Relaxed structures: P42/mnm IrO2(110) on Fm-3m RbI(100)

5 cells of IrO2(110) on 4 of RbI(100), with [1-11] along [001]; the film is strained by +3.6% and +3.5% in the plane and −1.4% along its normal. The learned potential PET-MAD placed the film on the substrate, for up to three pairs of terminations. DFT then relaxed up to 6 Å on each side of the interface, with the rest of the substrate held and the rest of the film rigid, and the same atoms of each slab alone.

The interface (20 I, 40 Ir, 80 O and 20 Rb atoms), relaxed in r2SCAN+rVV10:
160
Lattice="5.1726 5.1726 0 -10.3452 10.3452 0 0 0 43.2" pbc="T T F"
Rb 0.001 0.005 7.306
I -2.587 2.59 7.282
I 2.586 2.59 7.282
Rb -5.171 5.177 7.306
Rb 0.001 5.177 7.306
I -7.759 7.763 7.282
I -2.587 7.763 7.282
Rb -5.171 10.35 7.306
Rb -2.576 2.596 10.944
Rb 2.597 2.596 10.944
Rb -7.748 7.769 10.944
Rb -2.576 7.769 10.944
I -0.005 5.175 10.952
I 5.168 5.175 10.952
I -5.178 10.347 10.952
I -0.005 10.347 10.952
Rb 0 0 14.609
I -2.586 2.586 14.609
I 2.586 2.586 14.609
Rb -5.173 5.173 14.609
Rb 0 5.173 14.609
I -7.759 7.759 14.609
I -2.586 7.759 14.609
Rb -5.173 10.345 14.609
Rb -7.774 12.818 18.031
I -5.235 15.357 18.235
Rb -2.248 2.707 18.302
I 0.19 5.428 18.305
I -5.219 10.152 18.338
Rb -2.585 7.697 18.36
I 0.033 10.266 18.382
Rb -2.705 12.798 18.361
I 1.872 2.361 21.257
Rb 0.26 9.62 22.021
Rb -6.236 10.193 22.036
Rb 0.725 5.726 22.116
Rb 4.295 4.792 22.182
I -1.536 3.213 22.679
I -2.473 7.188 22.655
I -3.73 12.647 22.664
O 2.065 4.633 24.189
O 0.909 7.709 24.22
O -7.222 11.847 24.226
O -5.254 5.664 24.257
O -6.212 8.749 24.259
O 0.61 2.41 25.33
Ir -1.123 3.56 25.333
O -0.443 5.521 25.276
Ir -2.146 6.705 25.341
O -8.683 9.691 25.335
Ir -4.147 12.882 25.338
O -5.862 14.056 25.293
Ir 2.548 3.055 25.352
O -2.815 4.738 25.361
Ir 1.486 6.156 25.375
O 3.412 6.778 25.415
Ir -5.735 7.207 25.416
O -3.833 7.858 25.437
O -1.467 8.648 25.399
Ir 0.454 9.269 25.397
Ir -6.757 10.312 25.395
O -4.822 10.931 25.366
O -2.46 11.719 25.426
Ir -0.032 0.483 25.454
Ir -3.146 9.789 25.456
O 2.012 4.601 26.546
O -5.22 5.644 26.583
O 0.971 7.707 26.566
O -6.259 8.758 26.584
O -7.298 11.863 26.562
O -0.082 0.463 27.349
O -1.054 3.6 27.307
O -2.101 6.668 27.31
O -3.16 9.785 27.347
O -4.217 12.893 27.313
Ir -0.576 2.039 28.494
O 1.356 2.669 28.49
O -3.53 4.489 28.496
Ir 2.014 4.612 28.485
Ir -1.599 5.129 28.483
Ir -5.225 5.645 28.502
O 0.327 5.77 28.492
O 2.671 6.562 28.491
O -4.569 7.588 28.503
Ir 0.983 7.716 28.494
Ir -2.634 8.219 28.494
Ir -6.261 8.751 28.502
O -0.707 8.871 28.498
O -7.956 9.906 28.492
O -5.61 10.7 28.497
Ir -3.681 11.348 28.494
Ir -7.301 11.856 28.492
O -1.746 11.98 28.501
O -6.643 13.796 28.492
Ir -4.711 14.43 28.495
O -0.054 0.474 29.664
O -1.089 3.577 29.664
O -2.124 6.681 29.664
O -3.158 9.784 29.664
O -4.193 12.888 29.664
O 2.013 4.613 30.434
O -5.229 5.648 30.434
O 0.979 7.717 30.434
O -6.263 8.751 30.434
O -7.298 11.855 30.434
Ir -0.057 0.476 31.622
O 0.607 2.421 31.621
Ir 2.53 3.06 31.619
Ir -1.091 3.58 31.622
O -2.79 4.737 31.627
O -0.428 5.524 31.621
Ir 1.496 6.164 31.619
Ir -2.126 6.684 31.622
O 3.418 6.806 31.627
Ir -5.746 7.198 31.619
O -3.824 7.841 31.627
O -1.462 8.628 31.621
Ir 0.461 9.267 31.619
O -8.704 9.662 31.621
Ir -3.16 9.787 31.622
Ir -6.78 10.302 31.619
O -4.859 10.945 31.627
O -2.497 11.731 31.621
Ir -4.195 12.891 31.622
O -5.893 14.048 31.627
O 2.007 4.61 32.785
O -5.235 5.645 32.785
O 0.972 7.714 32.785
O -6.269 8.748 32.785
O -7.304 11.852 32.785
O -0.056 0.48 33.556
O -1.091 3.583 33.556
O -2.125 6.687 33.556
O -3.16 9.79 33.556
O -4.194 12.894 33.556
Ir 2.014 4.62 34.69
Ir -5.228 5.655 34.69
Ir 0.98 7.724 34.69
Ir -6.262 8.759 34.69
Ir -7.297 11.862 34.69
Ir -0.57 2.032 34.782
O 1.359 2.675 34.819
O -3.537 4.492 34.819
Ir -1.605 5.136 34.782
O 0.324 5.779 34.819
O 2.67 6.561 34.819
O -4.572 7.595 34.819
Ir -2.639 8.239 34.782
O -0.71 8.882 34.819
O -7.952 9.917 34.819
O -5.606 10.699 34.819
Ir -3.674 11.343 34.782
O -1.745 11.986 34.819
O -6.641 13.802 34.819
Ir -4.708 14.447 34.782
O -0.052 0.481 35.887
O -1.087 3.584 35.887
O -2.121 6.688 35.887
O -3.156 9.792 35.887
O -4.19 12.895 35.887

The strained slab of P42/mnm IrO2(110) alone (40 Ir and 80 O atoms), relaxed in r2SCAN+rVV10:
120
Lattice="5.1726 5.1726 0 -10.3452 10.3452 0 0 0 25.6" pbc="T T F"
O 2.022 4.614 6.979
O -5.22 5.648 6.98
O 0.987 7.718 6.979
O -6.255 8.752 6.98
O -7.289 11.855 6.98
O 0.607 2.422 8.086
Ir 2.539 3.062 8.109
O -2.771 4.737 8.086
O -0.428 5.525 8.086
Ir 1.504 6.166 8.108
O 3.436 6.806 8.086
Ir -5.738 7.2 8.109
O -3.806 7.841 8.086
O -1.462 8.629 8.086
Ir 0.47 9.269 8.109
O -8.704 9.663 8.086
Ir -6.772 10.304 8.109
O -4.84 10.944 8.086
O -2.497 11.732 8.086
O -5.875 14.048 8.086
Ir -0.048 0.476 8.185
Ir -1.082 3.579 8.186
Ir -2.117 6.684 8.186
Ir -3.151 9.787 8.186
Ir -4.186 12.89 8.186
O 2.021 4.614 9.304
O -5.221 5.648 9.304
O 0.987 7.717 9.304
O -6.255 8.752 9.304
O -7.29 11.855 9.304
O -0.05 0.473 10.082
O -1.085 3.577 10.082
O -2.119 6.681 10.082
O -3.154 9.784 10.082
O -4.189 12.887 10.082
Ir -0.566 2.025 11.247
O 1.364 2.667 11.236
O -3.532 4.489 11.237
Ir 2.02 4.613 11.236
Ir -1.601 5.129 11.247
Ir -5.222 5.647 11.236
O 0.329 5.769 11.236
O 2.675 6.558 11.237
O -4.566 7.593 11.237
Ir 0.985 7.716 11.236
Ir -2.635 8.232 11.247
Ir -6.256 8.751 11.236
O -0.705 8.873 11.236
O -7.947 9.908 11.236
O -5.601 10.697 11.237
Ir -3.67 11.336 11.247
Ir -7.291 11.854 11.236
O -1.74 11.977 11.236
O -6.635 13.8 11.237
Ir -4.704 14.44 11.247
O -0.049 0.473 12.414
O -1.084 3.577 12.414
O -2.118 6.68 12.414
O -3.153 9.784 12.414
O -4.187 12.888 12.414
O 2.018 4.613 13.184
O -5.223 5.647 13.184
O 0.984 7.716 13.184
O -6.258 8.751 13.184
O -7.292 11.854 13.184
Ir -0.051 0.476 14.372
O 0.612 2.42 14.371
Ir 2.536 3.059 14.369
Ir -1.086 3.579 14.372
O -2.784 4.737 14.377
O -0.422 5.524 14.371
Ir 1.501 6.163 14.369
Ir -2.12 6.683 14.372
O 3.423 6.806 14.377
Ir -5.74 7.198 14.369
O -3.819 7.84 14.377
O -1.457 8.627 14.371
Ir 0.467 9.267 14.369
O -8.698 9.662 14.371
Ir -3.155 9.787 14.372
Ir -6.775 10.301 14.369
O -4.853 10.944 14.377
O -2.491 11.731 14.371
Ir -4.189 12.89 14.372
O -5.888 14.048 14.377
O 2.012 4.61 15.535
O -5.229 5.644 15.535
O 0.978 7.713 15.535
O -6.264 8.748 15.535
O -7.298 11.851 15.535
O -0.051 0.479 16.306
O -1.085 3.583 16.306
O -2.12 6.686 16.306
O -3.155 9.79 16.306
O -4.189 12.893 16.306
Ir 2.019 4.62 17.44
Ir -5.222 5.654 17.44
Ir 0.985 7.723 17.44
Ir -6.257 8.758 17.44
Ir -7.291 11.862 17.44
Ir -0.565 2.032 17.532
Ir -1.599 5.135 17.532
Ir -2.634 8.239 17.532
Ir -3.669 11.342 17.532
Ir -4.703 14.446 17.532
O 1.364 2.675 17.569
O -3.532 4.491 17.569
O 0.33 5.778 17.569
O 2.675 6.56 17.569
O -4.566 7.595 17.569
O -0.705 8.882 17.569
O -7.947 9.916 17.569
O -5.601 10.698 17.569
O -1.739 11.986 17.569
O -6.635 13.802 17.569
O -0.047 0.48 18.637
O -1.081 3.584 18.637
O -2.116 6.688 18.637
O -3.15 9.791 18.637
O -4.185 12.895 18.637
